Relaxed crystal structures

InW2N5 (P42/mnm), relaxed in r2SCAN:
{"group": "P4_2/mnm", "cell": {"a": 4.978, "c": 9.489}, "sites": [["In", "2a", 0, 0, 0], ["W", "4e", 0, 0, 0.3022], ["N", "2b", 0, 0, 0.5], ["N", "8j", 0.2053, 0.2053, 0.1802]]}

InW2N5 (Cccm), relaxed in r2SCAN:
{"group": "Cccm", "cell": {"a": 6.808, "b": 15.798, "c": 6.177}, "sites": [["In", "4a", 0, 0, 0.25], ["W", "8l", 0.146, 0.3577, 0], ["N", "4e", 0.25, 0.25, 0], ["N", "8h", 0, 0.3717, 0.25], ["N", "8l", 0.1525, 0.0646, 0]]}

InW2N5 (Cmcm), relaxed in r2SCAN:
{"group": "Cmcm", "cell": {"a": 3.727, "b": 10.304, "c": 10.753}, "sites": [["In", "4c", 0, 0.1886, 0.25], ["W", "8f", 0, 0.1282, 0.5666], ["N", "4c", 0, 0.7972, 0.25], ["N", "8f", 0, 0.0436, 0.1089], ["N", "8f", 0, 0.3154, 0.0535]]}

In2W3N6 (P63/mcm), relaxed in r2SCAN:
{"group": "P6_3/mcm", "cell": {"a": 5.072, "c": 11.301}, "sites": [["In", "4d", "1/3", "2/3", 0], ["W", "6g", 0.3277, 0, 0.25], ["N", "12k", 0.6561, 0, 0.1374]]}

InW2N5 (P3), relaxed in r2SCAN:
{"group": "P3", "cell": {"a": 4.975, "c": 69.948}, "sites": [["W", "3d", 0.3334, 0.0032, 0.1], ["W", "3d", 0.671, -0.0002, 0.1719], ["W", "3d", 0.3289, 0.0001, 0.2439], ["W", "3d", 0.6671, 0.0004, 0.3159], ["W", "3d", 0.3372, -0.0034, 0.3941], ["W", "1b", "1/3", "2/3", 0.1351], ["W", "1c", "2/3", "1/3", 0.2074], ["W", "1b", "1/3", "2/3", 0.2794], ["W", "1a", 0, 0, 0.3552], ["W", "1c", "2/3", "1/3", 0.3553], ["N", "3d", 0.671, 0.0043, 0.0821], ["N", "3d", 0.6599, -0.0069, 0.1183], ["N", "3d", 0.3361, -0.0093, 0.1538], ["N", "3d", 0.3426, 0.0067, 0.1902], ["N", "3d", 0.664, 0.0088, 0.2258], ["N", "3d", 0.6572, -0.0068, 0.2623], ["N", "3d", 0.3333, -0.0092, 0.2978], ["N", "3d", 0.334, 0.0025, 0.3346], ["N", "3d", 0.6736, 0.0039, 0.375], ["N", "3d", 0.6735, 0.0004, 0.4114], ["In", "1a", 0, 0, 0.0568], ["In", "1c", "2/3", "1/3", 0.0568], ["In", "1b", "1/3", "2/3", 0.0332], ["In", "1a", 0, 0, 0.0081], ["In", "1c", "2/3", "1/3", 0.008], ["In", "1b", "1/3", "2/3", 0.4554], ["In", "1a", 0, 0, 0.4346], ["In", "1c", "2/3", "1/3", 0.4764], ["In", "1b", "1/3", "2/3", 0.507], ["In", "1a", 0, 0, 0.4932], ["N", "1c", "2/3", "1/3", 0.5481], ["N", "1c", "2/3", "1/3", 0.5637], ["N", "1a", 0, 0, 0.5924], ["N", "1a", 0, 0, 0.6081], ["N", "1b", "1/3", "2/3", 0.637], ["N", "1b", "1/3", "2/3", 0.6526], ["N", "1c", "2/3", "1/3", 0.6814], ["N", "1c", "2/3", "1/3", 0.6971], ["N", "1a", 0, 0, 0.7259], ["N", "1a", 0, 0, 0.7415], ["N", "1b", "1/3", "2/3", 0.7704], ["N", "1b", "1/3", "2/3", 0.7861], ["N", "1c", "2/3", "1/3", 0.815], ["N", "1c", "2/3", "1/3", 0.8306], ["N", "1a", 0, 0, 0.8596], ["N", "1a", 0, 0, 0.8752], ["N", "1c", "2/3", "1/3", 0.9042], ["N", "1c", "2/3", "1/3", 0.9198], ["N", "1b", "1/3", "2/3", 0.9483], ["N", "1b", "1/3", "2/3", 0.9639]]}

InW2N5 (Pbam), relaxed in r2SCAN:
{"group": "Pbam", "cell": {"a": 8.231, "b": 8.88, "c": 3.311}, "sites": [["In", "2a", 0, 0, 0], ["W", "4h", 0.1435, 0.3407, 0.5], ["N", "4h", 0.3425, 0.4217, 0.5], ["N", "2d", 0, 0.5, 0.5], ["N", "4g", 0.1212, 0.236, 0]]}

InW2N5 (P-3), relaxed in r2SCAN:
{"group": "P-3", "cell": {"a": 5.04, "c": 57.836}, "sites": [["In", "2d", "1/3", "2/3", 0], ["N", "6g", 0.6602, 0, 0.0267], ["W", "6g", 0.335, 0, 0.049], ["N", "6g", 0.6764, 0, 0.0706], ["W", "2c", 0, 0, 0.0922], ["N", "6g", 0.3241, 0, 0.1134], ["W", "6g", 0.6648, 0, 0.1351], ["N", "6g", 0.3399, 0.0002, 0.1573], ["In", "2d", "1/3", "2/3", 0.1844], ["In", "2d", "2/3", "1/3", 0.1845], ["N", "6g", 0.6585, -0.0012, 0.2108], ["W", "6g", 0.3316, 0.0024, 0.233], ["N", "6g", 0.6645, -0.0055, 0.2543], ["In", "2c", 0, 0, 0.2845], ["In", "2d", "1/3", "2/3", 0.284], ["N", "2d", "2/3", "1/3", 0.3328], ["N", "2d", "2/3", "1/3", 0.3517], ["N", "2c", 0, 0, 0.3846], ["N", "2c", 0, 0, 0.4035], ["N", "2d", "1/3", "2/3", 0.4375], ["N", "2d", "1/3", "2/3", 0.4564], ["N", "2c", 0, 0, 0.4905]]}

InW2N5 (P2/m), relaxed in r2SCAN:
{"group": "P2/m", "cell": {"a": 5.197, "b": 3.324, "c": 7.359, "beta": 98.71}, "sites": [["In", "1a", 0, 0, 0], ["W", "2n", 0.5661, 0.5, 0.2617], ["N", "2n", 0.2524, 0.5, 0.119], ["N", "2m", 0.7322, 0, 0.2269], ["N", "1h", 0.5, 0.5, 0.5]]}

InW2N5 (Pnnm), relaxed in r2SCAN:
{"group": "Pnnm", "cell": {"a": 8.413, "b": 8.923, "c": 6.47}, "sites": [["In", "4e", 0, 0, 0.2508], ["W", "4g", 0.3679, 0.1476, 0.5], ["W", "4g", 0.2405, 0.2456, 0], ["N", "4g", 0.4402, 0.3431, 0.5], ["N", "4g", 0.4185, 0.3505, 0], ["N", "4g", 0.0988, 0.4089, 0], ["N", "8h", 0.2436, 0.1366, 0.2562]]}

InW2N5 (Cc), relaxed in r2SCAN:
{"group": "Cc", "cell": {"a": 6.692, "b": 9.146, "c": 7.864, "beta": 117.2}, "sites": [["In", "4a", 0.01, 0.1845, 0.27], ["W", "4a", 0.4912, 0.0202, 0.4677], ["W", "4a", -0.0116, 0.2006, 0.6842], ["N", "4a", 0.4921, 0.0853, 0.6771], ["N", "4a", 0.1614, 0.0496, 0.8383], ["N", "4a", 0.7653, 0.1102, 0.48], ["N", "4a", 0.3414, 0.1932, 0.2926], ["N", "4a", 0.6355, 0.1833, 0.0664]]}

In2W3N6 (Cm), relaxed in r2SCAN:
{"group": "Cm", "cell": {"a": 5.178, "b": 9.042, "c": 5.741, "beta": 106.02}, "sites": [["In", "4b", 0, 0.1705, 0], ["W", "2a", 0.056, 0, 0.5043], ["W", "4b", 0.4956, 0.1423, 0.4973], ["N", "2a", 0.257, 0, 0.236], ["N", "4b", 0.2864, 0.3275, 0.2907], ["N", "2a", 0.7604, 0, 0.7242], ["N", "4b", 0.7445, 0.3276, 0.7173]]}
